Relaxed surfaces of BaPd2Sn (P63/mmc)

Miller indices refer to the conventional cell with roughly a = 4.6 Å, c = 11.2 Å. A slab's termination, or an adsorbate's site, needn't be the most stable one. Unless it was free, the lattice is the bulk crystal's, which may come from another functional.

A (0001) slab with Ba beyond the crystal's formula (Ba3Pd4Sn2), relaxed in r2SCAN:
9
Lattice="4.6353 0 0 -2.3177 4.0143 0 0 0 26.9827" pbc="T T F"
Ba 2.318 1.338 8.179
Pd 0 2.676 10.114
Sn 0 0 10.701
Pd 2.318 1.338 11.236
Ba 0 2.676 13.491
Pd 2.318 1.338 15.747
Sn 0 0 16.282
Pd 0 2.676 16.868
Ba 2.318 1.338 18.804

A (0001) slab with Ba3Sn beyond the crystal's formula (Ba8Pd10Sn6), relaxed in r2SCAN:
24
Lattice="4.6353 0 0 0 8.0286 0 0 0 32.5741" pbc="T T F"
Ba 2.318 1.338 8.274
Ba 0 5.398 8.451
Pd 0 2.658 10.155
Pd 2.318 6.686 10.346
Sn 2.318 4.01 10.697
Sn 0 8.021 10.831
Pd 2.318 1.348 11.293
Ba 0 2.676 13.488
Ba 2.318 6.687 13.568
Pd 2.318 1.333 15.792
Pd 0 5.353 15.81
Sn 0 0 16.287
Sn 2.318 4.014 16.287
Pd 0 2.675 16.764
Pd 2.318 6.696 16.782
Ba 2.318 1.341 19.006
Ba 0 5.353 19.086
Pd 2.318 6.681 21.281
Sn 0 0.007 21.743
Sn 2.318 4.019 21.877
Pd 2.318 1.343 22.228
Pd 0 5.37 22.419
Ba 0 2.631 24.123
Ba 2.318 6.691 24.3
